Relaxed surfaces of Nb4Fe3 (P6/mmm)

Miller indices refer to the conventional cell with roughly a = 4.9 Å, c = 5.1 Å. A slab's termination, or an adsorbate's site, needn't be the most stable one. Unless it was free, the lattice is the bulk crystal's, which may come from another functional.

A (0001) slab (9 Fe and 12 Nb atoms, net moment 17 μB), relaxed in r2SCAN with the first 7 atoms held:
21
Lattice="4.9231 0 0 -2.4615 4.2635 0 0 0 28.7463" pbc="T T F"
Nb 0 0 12.458
Fe 2.462 0 13.755
Fe -1.231 2.132 13.755
Fe 1.231 2.132 13.755
Nb 0 0 15.052
Nb 2.462 1.421 16.289
Nb 0 2.842 16.289
Nb 0 0 7.474
Fe 2.462 0 8.703
Fe -1.231 2.132 8.703
Fe 1.231 2.132 8.703
Nb 0 0 9.993
Nb 2.462 1.421 11.252
Nb 0 2.842 11.252
Nb 0 0 17.56
Fe 2.462 0 18.78
Fe -1.231 2.132 18.78
Fe 1.231 2.132 18.78
Nb 0 0 20.305
Nb 2.462 1.421 21.106
Nb 0 2.842 21.106

A (10-12) slab (30 Fe and 40 Nb atoms, net moment 62.4 μB), relaxed in r2SCAN:
70
Lattice="4.9231 0 0 0 19.8383 0 0 0 25.6708" pbc="T T F"
Fe 2.462 1.438 7.596
Nb 0 5.079 8.349
Nb 0 1.972 8.424
Nb 2.462 6.767 8.411
Nb 0 15.13 8.35
Nb 2.462 16.763 8.409
Fe 1.228 9.385 8.54
Fe 3.695 9.385 8.54
Nb 0 11.739 8.47
Fe 1.249 19.394 8.586
Fe 3.674 19.394 8.586
Nb 2.462 3.918 9.009
Nb 2.462 13.919 9.016
Fe 0 7.491 9.531
Fe 0 17.495 9.542
Nb 2.462 11.357 10.212
Nb 2.462 1.457 10.352
Nb 0 13.109 10.528
Nb 2.462 8.176 10.608
Nb 0 3.188 10.659
Fe 1.226 5.719 10.724
Fe 3.697 5.719 10.724
Fe 1.225 15.69 10.706
Fe 3.698 15.69 10.706
Nb 2.462 18.127 10.651
Nb 0 10.082 11
Nb 0 0.176 11.066
Fe 2.462 13.834 11.743
Fe 2.462 3.905 11.828
Nb 0 7.607 12.463
Nb 0 17.543 12.487
Nb 2.462 9.503 12.751
Fe 1.231 11.969 12.772
Fe 3.692 11.969 12.772
Nb 0 14.437 12.843
Nb 2.462 19.422 12.827
Fe 1.23 2.052 12.899
Fe 3.693 2.052 12.899
Nb 0 4.517 12.919
Nb 2.462 6.414 13.207
Nb 2.462 16.316 13.184
Fe 0 10.116 13.843
Fe 0 0.187 13.928
Nb 2.462 13.845 14.604
Nb 2.462 3.939 14.671
Fe 1.236 8.301 14.947
Fe 3.687 8.301 14.947
Nb 2.462 10.833 15.012
Nb 0 15.732 15.02
Fe 1.237 18.169 14.965
Fe 3.686 18.169 14.965
Nb 2.462 0.912 15.143
Nb 0 5.845 15.063
Nb 0 12.563 15.318
Nb 0 2.664 15.459
Fe 2.462 6.53 16.14
Fe 2.462 16.364 16.129
Nb 0 0.101 16.655
Nb 0 10.103 16.662
Fe 1.233 4.636 17.131
Fe 3.69 4.636 17.131
Fe 1.213 14.465 17.085
Fe 3.71 14.465 17.085
Nb 2.462 2.282 17.201
Nb 2.462 12.049 17.247
Nb 0 7.254 17.259
Nb 2.462 8.942 17.322
Nb 0 17.096 17.262
Nb 2.462 18.729 17.321
Fe 0 12.583 18.075

A (10-11) slab (24 Fe and 32 Nb atoms, net moment 43.6 μB), relaxed in r2SCAN:
56
Lattice="7.0652 0 0 -3.4304 9.2292 0 0 0 27.8297" pbc="T T F"
Fe -0.6 7.657 7.646
Nb 4.149 4.21 8.228
Nb 2.082 8.626 8.224
Nb 2.533 1.06 8.29
Nb 0.861 5.452 8.285
Fe 0.153 1.373 9.08
Fe -0.64 3.66 9.134
Fe -1.511 6.009 9.099
Fe -2.436 8.312 9.075
Nb 4.492 1.67 9.748
Nb 2.762 6.269 9.759
Nb 1.983 3.354 10.073
Nb 0.277 7.987 10.106
Fe 4.629 4.348 10.715
Fe 2.913 8.954 10.695
Nb 1.944 0.734 11.22
Nb 0.249 5.333 11.241
Nb -0.708 2.353 11.486
Nb -2.425 6.983 11.472
Fe 4.596 0.4 12.279
Fe 3.737 2.701 12.27
Fe 2.882 5.012 12.273
Fe 2.028 7.312 12.282
Nb 1.102 3.03 13.082
Nb -0.614 7.654 13.081
Nb 0.207 0.075 13.387
Nb -1.509 4.69 13.379
Fe 2.879 1.072 13.915
Fe 1.164 5.683 13.915
Nb 3.836 6.68 14.443
Nb 5.552 2.065 14.45
Nb 2.942 3.725 14.748
Nb 1.226 8.331 14.748
Fe -1.415 8.673 15.547
Fe 1.162 1.743 15.557
Fe 0.307 4.054 15.56
Fe -0.553 6.355 15.55
Nb 4.751 4.402 16.344
Nb 3.038 9.001 16.358
Nb 3.794 1.422 16.588
Nb 2.099 6.021 16.61
Fe -0.585 2.407 17.115
Fe -2.3 7.03 17.135
Nb 0.336 7.997 17.724
Nb 2.06 3.401 17.757
Nb 1.281 0.486 18.071
Nb -0.448 5.085 18.082
Fe 5.554 0.746 18.731
Fe 4.683 3.095 18.695
Fe 3.891 5.382 18.75
Fe 3.049 7.672 18.755
Nb 3.182 1.303 19.545
Nb 1.51 5.695 19.539
Nb -0.106 2.546 19.601
Nb -1.469 7.359 19.605
Fe 1.213 8.327 20.184

A (10-13) slab (21 Fe and 28 Nb atoms, net moment 42.4 μB), relaxed in r2SCAN with the first 19 atoms held:
49
Lattice="4.9231 0 0 2.4615 13.7578 0 0 0 26.0347" pbc="T T F"
Nb 4.923 2.322 10.895
Fe 1.231 4.782 11.316
Fe 3.692 4.782 11.316
Nb 2.462 7.242 11.737
Nb 2.462 10.339 11.84
Fe 2.462 2.8 12.101
Nb 4.923 9.018 12.363
Nb 4.923 12.116 12.465
Fe 1.231 0.818 12.886
Fe 3.692 0.818 12.886
Nb 4.923 3.278 13.308
Nb 4.923 6.376 13.41
Fe 2.462 12.594 13.672
Nb 2.462 5.054 13.933
Nb 2.462 8.152 14.036
Fe 3.692 10.612 14.457
Fe 6.154 10.612 14.457
Nb 4.923 13.072 14.878
Nb 2.462 2.412 14.98
Fe 2.462 0.993 7.601
Nb 4.923 10.215 7.874
Fe 3.699 12.761 8.296
Fe 6.147 12.761 8.296
Nb 4.923 1.433 8.493
Nb 4.923 4.553 8.888
Fe 2.462 10.744 8.974
Nb 2.462 3.29 9.339
Nb 2.462 6.237 9.254
Fe 3.684 8.725 9.746
Fe 6.162 8.725 9.746
Nb 4.923 11.188 10.174
Nb 2.462 0.633 10.302
Fe 4.923 6.752 10.474
Nb 2.462 13.018 10.838
Fe 4.923 8.623 15.21
Nb 4.923 1.009 15.501
Nb 4.923 4.218 15.659
Fe 1.236 6.641 15.951
Fe 3.687 6.641 15.951
Nb 2.462 12.149 16.408
Nb 2.462 9.189 16.621
Fe 2.462 4.677 16.807
Nb 4.923 10.826 16.881
Nb 2.462 0.282 17.22
Fe 1.231 2.639 17.444
Fe 3.692 2.639 17.444
Nb 4.923 8.085 17.87
Nb 4.923 5.233 18.077
Nb 2.462 6.791 18.343
